Relaxed structures: amorphous Fe34Co26B24Zr16

A learned potential made each cell by melting and quenching, and DFT then relaxed it at 0 K.

A cell of the glass, with its volume free (24 B, 26 Co, 34 Fe and 16 Zr atoms), relaxed in r2SCAN:
100
Lattice="10.5075 0 0 0 10.5075 0 0 0 10.5075" pbc="T T T"
Fe 8.77 9.659 0.019
Fe 7.24 4.149 0.147
B 2.82 10.211 0.267
Fe 0.651 2.237 0.353
B 3.231 5.474 0.474
Zr 0.769 4.925 0.556
Co 4.708 0.117 0.72
Co 4.502 7.027 0.768
B 9.539 0.88 1.017
Co 5.006 4.547 1.149
B 6.422 6.019 1.077
B 8.87 4.981 1.184
B 9.15 8.279 1.449
Fe 9.184 2.99 1.484
Fe 2.845 3.457 1.599
Zr 6.658 8.667 1.577
Zr 7.128 1.265 1.663
Co 2.166 6.98 1.68
Zr 0.778 9.602 1.749
Fe 2.58 1.014 1.817
Fe 10.334 6.772 2.146
Fe 3.706 8.892 2.106
B 8.824 9.957 2.061
Co 4.679 2.106 2.24
B 3.508 5.604 2.206
Co 8.01 6.558 2.267
B 5.175 0.001 2.684
Fe 0.677 2.477 2.735
B 9.635 4.795 2.689
Fe 5.398 6.521 2.874
Zr 7.005 4.164 2.997
Co 9.468 0.977 3.217
Co 4.164 4.263 3.507
Fe 1.564 8.009 3.701
Fe 9.487 8.522 3.65
Co 3.353 0.004 3.771
Zr 1.482 4.998 3.787
Fe 2.746 2.382 3.857
Fe 7.535 10.17 3.959
B 7.946 1.962 4.231
Fe 5.194 8.972 4.159
Fe 9.477 3.53 4.332
Fe 3.537 6.784 4.27
Co 9.6 6.073 4.351
Zr 5.419 1.447 4.784
Zr 7.292 7.185 4.84
Zr 1.005 10.472 4.782
B 5.329 3.778 4.993
B 3.133 8.748 5.004
Co 5.375 5.619 5.137
B 9.478 1.615 5.185
Fe 0.879 2.533 5.495
Co 7.214 3.511 5.508
B 2.913 1.49 5.658
Fe 3.237 3.818 5.779
B 8.747 4.828 5.879
Co 8.927 9.157 5.943
Co 7.79 1.141 6.145
Co 6.518 9.646 6.098
Co 0.283 4.829 6.176
Zr 1.081 7.431 6.223
Co 3.891 10.198 6.239
Co 4.889 7.856 6.26
Co 9.162 2.988 6.865
Co 3.771 6.039 6.886
B 6.021 6.066 6.901
Co 8.937 6.612 6.885
Fe 10.074 0.664 6.997
Fe 5.307 3.931 7.058
B 1.955 5.241 7.136
Fe 1.97 0.628 7.286
B 7.018 2.627 7.301
Fe 5.797 0.942 7.567
Co 3.633 2.198 7.574
B 5.219 9.387 7.629
B 9.452 4.796 7.693
Fe 6.971 7.763 7.701
Fe 3.202 8.427 7.817
B 3.289 4.368 7.916
Fe 7.42 4.602 7.903
Co 8.022 10.103 7.984
Zr 1.021 3.186 8.221
Fe 9.626 8.449 8.216
Fe 0.241 6.121 8.491
B 1.279 7.99 8.659
Co 3.862 10.453 8.864
Fe 2.488 6.203 9.024
Zr 5.231 5.669 9.225
Zr 8.512 1.792 9.297
B 7.44 8.763 9.416
Zr 0.631 10.391 9.399
Fe 5.245 8.346 9.487
Co 9.334 4.153 9.606
Fe 6.379 10.466 9.66
Zr 5.339 2.491 9.777
Co 3.159 3.871 9.809
Fe 2.772 1.647 10.009
Zr 8.374 6.677 10.021
Fe 2.693 8.329 10.219
Fe 0.312 7.706 10.428

A cell of the glass, with its volume free (24 B, 26 Co, 34 Fe and 16 Zr atoms), relaxed in r2SCAN:
100
Lattice="10.5356 0 0 0 10.5356 0 0 0 10.5356" pbc="T T T"
B 4.328 9.412 0.006
B 4.95 1.934 0.221
Fe 4.994 4.022 0.193
Fe 8.183 6.105 0.241
Zr 0.67 6.364 0.332
Zr 5.425 6.887 0.426
Co 0.601 3.572 0.658
Co 3.718 0.577 0.984
Zr 8.95 2.149 1.043
B 10.046 10.365 1.008
Co 1.227 1.005 1.105
B 2.95 7.151 1.139
Co 7.105 4.298 1.258
Zr 6.297 10.267 1.307
Fe 3.044 5.019 1.376
Fe 1.555 9.059 1.541
Zr 8.856 8.117 1.807
B 5.161 4.934 2.037
Fe 9.457 4.981 1.982
Fe 3.942 8.83 1.99
B 8.612 10.481 1.984
Co 2.596 2.834 2.14
B 1.069 4.655 2.28
Zr 5.36 2.474 2.64
Co 4.204 6.636 2.829
Fe 1.645 6.971 2.806
Fe 6.821 6.007 2.866
Co 10.416 10.307 2.991
Co 7.749 1.538 3.095
Co 6.032 8.258 3.296
Zr 2.666 0.346 3.378
B 8.737 6.268 3.539
Zr 0.355 2.487 3.627
B 1.023 8.794 3.58
Fe 8.117 4.003 3.665
Fe 2.403 4.934 3.816
Co 5.28 10.421 3.858
Co 4.687 4.607 4.006
Fe 0 5.47 4.031
Co 9.877 7.865 4.196
B 7.717 7.557 4.267
Zr 8.043 10.04 4.372
Fe 3.837 8.467 4.494
Fe 3.013 2.777 4.619
B 4.609 1.536 4.833
B 3.658 6.326 4.76
Fe 5.737 6.405 5.081
Fe 7.713 2.244 5.316
B 1.208 4.383 5.289
Fe 0.695 9.95 5.334
Co 9.687 3.632 5.428
Co 8.122 5.85 5.442
B 1.765 1.243 5.608
Zr 1.597 7.308 5.607
Co 5.566 3.291 5.672
Co 3.595 0.008 5.808
Co 6.031 0.819 6.029
B 3.951 7.157 6.274
Zr 5.982 8.715 6.377
Fe 1.395 2.956 6.602
Co 0.092 5.425 6.626
Zr 9.194 7.935 6.644
Zr 9.745 1.128 6.791
Fe 3.833 2.098 6.804
Zr 3.285 4.791 6.768
Fe 8.233 4.21 7.098
Fe 6.1 5.06 7.053
B 10.196 3.607 7.431
Fe 3.157 8.995 7.427
Fe 1.968 0.757 7.665
Fe 7.006 2.276 7.733
Co 7.598 10.457 7.672
B 2.953 6.963 7.788
Fe 0.745 9.295 7.758
Co 4.839 6.988 8.138
B 0.604 2.43 8.35
Fe 1.04 6.917 8.304
Fe 5.02 3.259 8.526
Fe 7.186 6.66 8.46
B 7.747 8.737 8.541
B 9.365 9.674 8.478
Zr 4.944 0.502 8.709
Co 9.39 5.522 8.668
Fe 0.983 4.492 8.884
B 5.304 5.264 9.011
B 8.314 1.244 9.136
Co 9.294 2.989 9.089
Fe 5.805 8.807 9.211
Co 7.202 4.424 9.387
Co 9.306 7.765 9.378
Fe 0.032 0.877 9.548
Fe 3.175 5.553 9.529
Fe 2.924 8.045 9.729
Co 2.431 10.295 9.738
Zr 2.69 2.592 9.773
Fe 0.4 9.123 10.102
Co 6.794 2.218 10.177
B 7.473 8.093 10.203
Fe 8.39 10.071 10.255
B 9.41 4.448 10.449

A cell of the glass, with its volume free (24 B, 26 Co, 34 Fe and 16 Zr atoms), relaxed in r2SCAN:
100
Lattice="10.5191 0 0 0 10.5191 0 0 0 10.5191" pbc="T T T"
Fe 7.594 4.012 0.092
Co 0.848 9.569 0.104
B 3.746 3.951 0.47
B 3.473 6.686 0.638
Co 8.795 2.111 0.692
Co 5.389 2.842 0.818
Fe 7.722 6.639 0.827
Zr 5.062 8.434 0.79
B 2.196 3.174 0.866
Co 5.15 5.393 1.13
Zr 3.261 0.794 1.235
Fe 9.861 8.097 1.178
Fe 2.22 5.333 1.355
B 7.89 0.458 1.487
B 0.428 6.394 1.508
Zr 10.386 3.978 1.713
Fe 7.748 8.969 1.826
Fe 5.858 0.162 2.135
Zr 10.384 0.326 2.123
Zr 2.065 8.376 2.06
Co 7.066 2.131 2.265
Co 3.755 3.689 2.473
Fe 7.53 4.579 2.533
B 5.695 3.473 2.733
Co 6.375 6.736 2.691
Fe 1.761 2.365 2.823
Fe 9.184 6.449 2.829
Fe 3.676 6.479 2.909
B 6.081 8.897 3.199
Co 9.262 2.443 3.377
B 2.422 4.81 3.437
Fe 4.167 9.617 3.511
Fe 0.922 6.264 3.694
Co 10.013 8.628 3.713
Zr 7.766 0.246 4.033
Fe 1.957 10.518 4.029
B 0.402 1.673 4.125
B 9.165 4.317 4.104
Zr 4.615 1.689 4.325
Fe 7.587 7.951 4.258
B 2.858 3.426 4.398
Fe 0.718 3.836 4.397
Fe 7.193 3.135 4.481
Fe 5.073 7.562 4.479
Zr 5.087 4.887 4.635
Co 7.829 5.687 4.732
B 9.415 7.17 5.017
Fe 10.268 0.035 5.075
Zr 2.559 8.043 5.296
Co 1.881 1.883 5.439
Fe 2.402 5.289 5.504
Fe 10.11 5.335 5.772
Co 8.452 8.845 6.127
Zr 9.638 2.546 6.194
Zr 5.766 9.606 6.157
Co 3.243 10.359 6.233
B 8.537 0.31 6.31
B 5.741 3.101 6.256
Co 3.683 3.343 6.258
Co 0.191 8.107 6.265
B 1.276 9.963 6.274
Co 7.149 1.669 6.388
Fe 6.317 6.858 6.439
Fe 7.429 4.442 6.643
B 3.171 1.613 6.916
Co 8.635 6.612 6.95
Co 1.364 3.75 7.092
Co 4.056 6.58 7.063
Co 5.071 1.47 7.379
Fe 10.056 10.186 7.423
B 3.1 4.768 7.542
Fe 1.303 1.182 7.728
Fe 5.142 4.502 7.704
B 7.395 8.211 7.749
Zr 1.225 6.286 7.842
Fe 7.656 10.294 8.111
Co 9.459 4.548 8.216
Fe 1.664 9.141 8.204
Co 5.522 8.564 8.428
Fe 6.882 2.978 8.494
B 0.349 2.949 8.571
Fe 3.918 10.329 8.686
Fe 9.138 1.655 8.781
Zr 6.681 6.136 9.007
Zr 9.565 8.005 8.952
Zr 3.231 2.646 9.059
Fe 3.514 7.764 9.089
B 0.233 0.229 9.234
Fe 3.635 5.459 9.497
B 2.036 0.386 9.59
Co 1.22 4.372 9.786
B 9.788 3.409 9.924
B 5.277 4.137 9.853
Co 7.38 8.61 9.947
Zr 6.234 0.801 10.055
B 2.787 9.387 10.229
Fe 1.487 7.146 10.313
Fe 9 10.361 10.342
Co 0.836 1.878 10.411
Co 9.715 5.705 10.381

A cell of the glass, with its volume free (24 B, 26 Co, 34 Fe and 16 Zr atoms), relaxed in r2SCAN:
100
Lattice="10.5067 0 0 0 10.5067 0 0 0 10.5067" pbc="T T T"
Zr 3.27 7.626 0.093
B 5.175 1.117 0.23
Fe 5.823 6.423 0.183
Zr 0.915 9.913 0.252
Zr 0.59 5.582 0.532
Co 3.464 10.416 0.501
B 2.009 3.23 0.694
Fe 8.721 0.658 0.8
Co 3.912 2.474 0.961
Co 3.723 4.922 0.984
Fe 9.071 8.708 0.956
Co 6.008 9.828 1.006
Fe 0.071 2.535 1.065
Fe 6.548 1.954 1.688
B 9.159 6.72 1.804
Co 7.066 7.728 1.765
Co 9.217 4.711 1.869
Co 0.543 7.886 1.898
B 4.345 9.087 1.869
Zr 6.615 4.698 2.091
Fe 4.755 7.084 2.339
Fe 4.533 0.639 2.435
Co 2.377 6.573 2.379
Co 1.943 4.089 2.464
Zr 1.877 1.433 2.648
Co 8.755 2.311 2.552
Fe 10.213 10.291 2.701
Fe 2.467 9.14 2.768
B 0.043 3.458 2.953
B 3.705 5.224 3.042
Fe 4.269 3.127 3.213
Zr 7.45 10.329 3.234
B 8.329 6.066 3.254
Fe 9.024 8.045 3.443
B 0.522 8.648 3.77
Zr 0.36 5.917 3.889
Fe 5.064 9.274 3.914
Fe 6.485 7.185 4.003
Fe 8.937 4.138 4.134
B 3.43 0.227 4.21
Co 6.98 2.866 4.181
B 1.23 3.362 4.271
Fe 5.176 4.943 4.434
B 7.186 5.169 4.449
B 9.663 9.688 4.639
Fe 5.194 1.392 4.661
Co 2.687 4.605 4.747
Zr 3.46 7.321 4.786
Zr 10.012 1.745 4.976
Co 2.622 1.944 5.212
Co 8.494 6.415 5.257
B 4.168 3.369 5.41
Fe 7.75 8.776 5.443
Co 7.706 0.854 5.571
Co 10.303 7.94 5.628
Zr 1.541 9.956 5.604
B 6.054 10.177 5.635
Co 0.367 4.073 6.057
B 4.125 5.262 6.165
Fe 6.22 6.234 6.169
Co 4.035 10.437 6.207
B 10.095 6.021 6.367
Fe 1.705 6.054 6.415
Co 5.412 8.423 6.394
B 4.224 2.023 6.593
Zr 8.105 4.014 6.648
Fe 9.484 9.915 6.778
Fe 5.431 3.72 6.959
B 3.308 8.729 7.034
Fe 6.128 1.391 7.106
Co 0.86 1.492 7.34
B 2.887 1.242 7.369
Zr 2.591 3.685 7.404
B 5.117 5.554 7.616
Fe 3.589 6.847 7.647
Fe 7.144 9.745 7.62
Zr 8.305 7.231 7.747
Fe 8.515 1.519 7.766
B 10.125 3.041 7.796
Fe 10.359 5.151 8.25
Zr 0.856 7.835 8.182
Co 2.342 10.028 8.212
B 0.384 10.264 8.261
B 6.726 2.865 8.459
Co 5.727 7.339 8.574
Co 6.839 5.053 8.7
Zr 4.798 9.873 8.847
Fe 4.544 2.227 8.856
Co 2.183 5.612 9.095
Fe 9.1 9.708 9.194
Fe 4.475 4.961 9.333
Fe 10.147 1.369 9.388
Fe 0.867 3.414 9.429
Fe 6.958 1.025 9.6
Fe 2.323 1.578 9.674
B 2.969 3.69 9.863
Fe 7.149 8.631 9.948
Zr 8.588 3.517 10.038
Co 5.886 3.355 10.377
Co 8.252 6.252 10.377
